Relaxed surfaces of Fe4Rh3 (C2/m)

Miller indices refer to the conventional cell with roughly a = 8.8 Å, b = 4.1 Å, c = 5.1 Å, beta = 92.5°. A slab's termination, or an adsorbate's site, needn't be the most stable one. Unless it was free, the lattice is the bulk crystal's, which may come from another functional.

A (11-2) slab (20 Fe and 15 Rh atoms, net moment 77.2 μB), relaxed in r2SCAN:
35
Lattice="4.9148 0 0 1.1298 8.9217 0 0 0 22.8781" pbc="T T F"
Rh 0.607 4.51 7.25
Fe 5.073 6.98 7.226
Fe 3.539 0.572 7.269
Rh 3.161 3.136 7.331
Fe 2.827 5.702 7.254
Fe 2.356 8.226 7.271
Rh 0.844 1.779 7.355
Rh 3.744 7.617 9.25
Fe 2.189 1.175 9.33
Fe 1.744 3.7 9.346
Rh 1.401 6.27 9.324
Fe 5.964 8.834 9.314
Fe 4.385 2.402 9.354
Rh 3.98 4.889 9.422
Rh 3.428 0.458 11.439
Rh 0.857 1.815 11.379
Fe 3.079 3.028 11.443
Fe 5.354 4.298 11.442
Fe 2.632 5.539 11.436
Fe 4.907 6.81 11.435
Rh 2.214 8.023 11.499
Rh 4.006 4.948 13.456
Fe 1.328 6.138 13.532
Fe 3.601 7.435 13.524
Fe 5.797 8.662 13.549
Fe 2.022 1.003 13.564
Rh 4.242 2.22 13.628
Rh 1.67 3.567 13.555
Rh 4.825 6.702 15.547
Rh 2.228 8.058 15.523
Fe 3.318 0.344 15.61
Fe 0.715 1.612 15.607
Fe 5.159 4.136 15.624
Rh 2.464 5.327 15.628
Fe 2.913 2.858 15.652

A (010) slab (24 Fe and 18 Rh atoms, net moment 93 μB), relaxed in r2SCAN:
42
Lattice="4.9833 0 0 0.5338 8.8917 0 0 0 24.73" pbc="T T F"
Rh 0 0 7.232
Fe 2.223 1.231 7.175
Rh 4.316 2.638 7.25
Fe 1.676 3.796 7.206
Fe 3.841 5.096 7.206
Rh 1.201 6.253 7.25
Fe 3.294 7.66 7.175
Fe 3.574 0.673 9.223
Rh 0.941 1.827 9.234
Rh 4.576 7.064 9.234
Fe 1.943 8.218 9.223
Fe 3.02 3.22 9.257
Rh 0.267 4.446 9.269
Fe 2.497 5.672 9.257
Rh 0 0 11.306
Fe 2.227 1.234 11.32
Rh 4.325 2.625 11.336
Fe 1.67 3.78 11.342
Fe 3.847 5.112 11.342
Rh 1.193 6.267 11.336
Fe 3.29 7.658 11.32
Fe 3.58 0.666 13.388
Rh 0.926 1.821 13.394
Fe 3.024 3.212 13.41
Rh 0.267 4.446 13.424
Fe 2.494 5.68 13.41
Rh 4.591 7.071 13.394
Fe 1.937 8.225 13.388
Rh 0 0 15.461
Fe 2.23 1.226 15.473
Rh 4.309 2.618 15.496
Fe 1.676 3.773 15.507
Fe 3.841 5.119 15.507
Rh 1.208 6.273 15.496
Fe 3.287 7.666 15.473
Fe 3.574 0.65 17.524
Rh 0.934 1.807 17.48
Rh 0.267 4.446 17.498
Rh 4.583 7.084 17.48
Fe 1.943 8.241 17.524
Fe 3.027 3.215 17.555
Fe 2.49 5.677 17.555

A (40-1) slab (24 Fe and 18 Rh atoms, net moment 93.8 μB), relaxed in r2SCAN:
42
Lattice="4.156 0 0 2.078 10.67 0 0 0 24.7877" pbc="T T F"
Fe 2.078 3.155 7.145
Rh 4.156 1.755 7.243
Rh 2.078 6.188 7.235
Fe 4.156 7.685 7.222
Fe 2.078 9.145 7.247
Fe 4.156 4.647 7.307
Rh 4.156 10.593 7.268
Fe 2.078 1.544 9.243
Fe 4.156 3.016 9.303
Rh 2.078 4.431 9.285
Rh 4.156 6.242 9.274
Fe 2.078 7.661 9.253
Fe 4.156 9.125 9.275
Rh 2.078 10.661 9.259
Rh 2.078 0.091 11.316
Fe 4.156 1.504 11.331
Fe 2.078 6.086 11.329
Fe 2.078 2.973 11.363
Rh 4.156 4.523 11.352
Fe 4.156 7.567 11.396
Rh 2.078 8.99 11.406
Rh 2.078 4.6 13.382
Fe 4.156 6.023 13.391
Rh 4.156 9.067 13.436
Fe 2.078 10.617 13.425
Fe 2.078 1.417 13.456
Rh 4.156 2.829 13.472
Fe 2.078 7.505 13.458
Fe 4.156 1.377 15.544
Rh 2.078 2.929 15.529
Fe 4.156 4.466 15.512
Fe 2.078 5.929 15.535
Rh 4.156 7.348 15.513
Rh 2.078 9.159 15.502
Fe 4.156 10.574 15.484
Rh 2.078 1.166 17.545
Rh 4.156 2.998 17.52
Fe 2.078 4.446 17.541
Fe 4.156 8.944 17.481
Fe 4.156 5.905 17.566
Rh 2.078 7.402 17.552
Fe 2.078 10.435 17.642

A (311) slab (20 Fe and 15 Rh atoms, net moment 77.8 μB), relaxed in r2SCAN:
35
Lattice="6.4889 0 0 2.7011 6.6598 0 0 0 23.0708" pbc="T T F"
Fe 3.616 2.415 7.196
Fe 2.931 5.234 7.246
Rh 5.918 1.421 7.257
Fe 7.694 3.355 7.336
Fe 7.038 6.16 7.295
Rh 2.002 0.505 7.408
Rh 5.332 4.318 7.371
Rh 3.299 3.794 9.27
Rh 6.482 0 9.402
Fe 4.079 0.962 9.357
Fe 1.715 1.878 9.438
Fe 7.478 4.783 9.373
Fe 5.102 5.705 9.432
Rh 5.891 2.845 9.517
Rh 7.152 6.204 11.432
Fe 2.118 0.484 11.505
Rh 3.827 2.376 11.535
Fe 1.418 3.347 11.5
Fe 6.236 1.406 11.571
Fe 5.536 4.269 11.566
Rh 3.204 5.208 11.638
Rh 1.763 1.907 13.554
Fe 5.939 2.875 13.633
Fe 5.254 5.707 13.639
Fe 3.575 3.79 13.713
Rh 7.661 4.753 13.669
Fe 2.877 6.629 13.698
Rh 4.355 0.959 13.8
Rh 2.322 0.435 15.7
Fe 6.449 1.398 15.735
Rh 5.652 4.248 15.662
Rh 1.736 3.331 15.814
Fe 3.317 5.253 15.776
Fe 7.424 6.178 15.825
Fe 4.038 2.338 15.875

A (11-1) slab (16 Fe and 12 Rh atoms, net moment 61.9 μB), relaxed in r2SCAN:
28
Lattice="4.9148 0 0 -2.0278 6.1639 0 0 0 26.0712" pbc="T T F"
Fe 0.805 2.404 7.371
Fe 3.197 3.696 7.727
Rh 0.525 4.809 8.103
Rh 2.849 6.147 8.503
Rh 2.375 1.272 8.834
Fe -0.365 2.41 9.384
Fe 1.902 3.594 9.776
Fe -0.793 4.78 10.192
Fe 1.494 5.966 10.645
Rh 0.844 0.916 11.103
Rh 3.148 2.218 11.534
Rh 0.568 3.525 11.919
Fe 2.799 4.648 12.374
Fe 0.154 5.842 12.826
Fe 4.404 0.83 13.245
Fe 1.759 2.024 13.697
Rh -0.925 3.148 14.152
Rh 1.41 4.454 14.537
Rh -1.201 5.756 14.968
Fe 3.064 0.707 15.426
Fe 0.437 1.893 15.879
Fe 2.656 3.078 16.295
Fe 0.009 4.262 16.687
Rh 2.183 5.4 17.237
Rh 1.709 0.525 17.568
Rh 4.033 1.863 17.968
Fe 1.361 2.976 18.344
Fe -1.162 4.268 18.7

A (310) slab (20 Fe and 15 Rh atoms, net moment 77.6 μB), relaxed in r2SCAN:
35
Lattice="4.9833 0 0 0.2669 7.6569 0 0 0 26.0042" pbc="T T F"
Fe 2.336 0.624 7.333
Fe 1.709 5.495 7.736
Rh 1 2.77 7.956
Rh 0.044 0.025 8.175
Rh 4.232 4.907 8.449
Fe 3.625 2.113 8.779
Fe 3.059 6.953 9.233
Fe 2.234 4.064 9.634
Fe 1.412 1.308 9.903
Rh 0.904 6.11 10.288
Rh 4.961 3.396 10.569
Rh 4.075 0.659 10.874
Fe 3.574 5.464 11.272
Fe 2.759 2.649 11.611
Fe 2.224 7.48 11.99
Fe 1.401 4.69 12.325
Rh 0.657 1.865 12.731
Rh 4.983 6.767 13.002
Rh 4.059 4.013 13.273
Fe 3.315 1.188 13.679
Fe 2.759 6.055 14.014
Fe 1.957 3.229 14.393
Fe 1.143 0.414 14.732
Rh 0.641 5.219 15.13
Rh 4.738 2.482 15.435
Rh 4.079 7.425 15.716
Fe 3.304 4.57 16.101
Fe 2.483 1.814 16.37
Fe 1.924 6.582 16.772
Fe 1.091 3.765 17.225
Rh 0.484 0.97 17.555
Rh 4.673 5.853 17.829
Rh 3.716 3.108 18.048
Fe 3.007 0.382 18.268
Fe 2.38 5.254 18.671
